Relaxed structures: Fm-3m Ca(111) on Fd-3m C(111)

3 cells of Ca(111) on 7 of C(111), with [1-21] along [2-31]; the film is strained by −2.1% and −2.1% in the plane and +0.5% along its normal. The learned potential PET-MAD placed the film on the substrate, for up to three pairs of terminations. DFT then relaxed up to 6 Å on each side of the interface, with the rest of the substrate held and the rest of the film rigid, and the same atoms of each slab alone.

The slab of Fd-3m C(111) alone (C98H7), relaxed in r2SCAN+rVV10:
105
Lattice="-1.2582 6.5379 0 -5.0329 -4.3586 0 0 0 28" pbc="T T F"
H -5.031 -1.453 7.021
H -2.515 -1.453 7.021
H -3.773 0.726 7.021
H -1.257 0.726 7.021
H -5.031 2.905 7.021
H -2.515 2.905 7.021
H -1.257 5.085 7.021
C -5.032 -1.453 8.121
C -2.516 -1.453 8.121
C -3.774 0.726 8.121
C -1.258 0.726 8.121
C -5.032 2.905 8.121
C -2.516 2.905 8.121
C -1.258 5.085 8.121
C -5.032 -2.906 8.605
C -3.774 -0.727 8.605
C -1.258 -0.727 8.605
C -5.032 1.452 8.605
C -2.516 1.452 8.605
C -3.774 3.632 8.605
C -1.258 3.632 8.605
C -5.033 -2.906 10.147
C -3.775 -0.727 10.147
C -1.258 -0.727 10.147
C -5.033 1.453 10.147
C -2.516 1.453 10.147
C -3.775 3.632 10.147
C -1.258 3.632 10.147
C -3.774 -2.18 10.66
C -5.033 0 10.66
C -2.516 0 10.66
C -3.774 2.179 10.66
C -1.258 2.179 10.66
C -2.516 4.358 10.66
C -1.258 6.537 10.66
C -3.775 -2.179 12.197
C -5.033 0 12.197
C -2.517 0 12.197
C 0 0 12.197
C -3.775 2.179 12.197
C -1.258 2.179 12.197
C -2.517 4.359 12.197
C -5.033 -1.453 12.711
C -2.517 -1.453 12.711
C -3.775 0.726 12.711
C -1.258 0.726 12.711
C -5.033 2.906 12.711
C -2.517 2.906 12.711
C -1.258 5.085 12.711
C -5.033 -1.453 14.252
C -2.517 -1.453 14.252
C -3.775 0.726 14.252
C -1.258 0.726 14.252
C -5.033 2.906 14.252
C -2.517 2.906 14.252
C -1.258 5.085 14.252
C -5.033 -2.906 14.766
C -3.775 -0.726 14.766
C -1.258 -0.726 14.766
C -5.033 1.453 14.766
C -2.517 1.453 14.766
C -3.775 3.632 14.766
C -1.258 3.632 14.766
C -5.033 -2.906 16.307
C -3.775 -0.726 16.307
C -1.258 -0.726 16.307
C -5.033 1.453 16.307
C -2.517 1.453 16.307
C -3.775 3.632 16.307
C -1.258 3.632 16.307
C -3.775 -2.179 16.82
C -5.033 0 16.82
C -2.517 0 16.82
C 0 0 16.82
C -3.775 2.179 16.82
C -1.258 2.179 16.82
C -2.517 4.359 16.82
C -3.776 -2.177 18.379
C -5.034 0.005 18.382
C -2.52 0.003 18.375
C -0.006 0 18.374
C -3.777 2.181 18.374
C -1.262 2.186 18.38
C -2.519 4.366 18.376
C -5.033 -1.45 18.861
C -2.519 -1.448 18.862
C -3.774 0.732 18.863
C -1.262 0.73 18.858
C -5.037 2.905 18.857
C -2.523 2.912 18.858
C -1.261 5.089 18.863
C -5.043 -1.447 20.545
C -1.264 0.733 20.548
C -5.043 2.911 20.548
C -2.522 2.91 20.549
C -1.266 5.09 20.55
C -2.524 -1.445 20.553
C -3.783 0.733 20.55
C -5.041 -2.897 20.818
C -3.786 -0.721 20.816
C -1.264 -0.72 20.819
C -5.042 1.458 20.818
C -2.523 1.457 20.818
C -3.782 3.637 20.815
C -1.265 3.639 20.818

The strained slab of Fm-3m Ca(111) alone (Ca12), relaxed in r2SCAN+rVV10:
12
Lattice="-1.2582 6.5379 0 -5.0329 -4.3586 0 0 0 23.04" pbc="T T F"
Ca -5.439 -1.321 6.765
Ca -1.664 -0.595 6.761
Ca -4.179 2.311 6.758
Ca -5.01 -3.514 9.905
Ca -3.751 0.12 9.908
Ca -2.494 3.752 9.907
Ca -3.341 -2.07 13.116
Ca -5.857 0.836 13.116
Ca -2.083 1.562 13.116
Ca -5.446 -1.34 16.282
Ca -1.671 -0.613 16.282
Ca -4.188 2.293 16.282
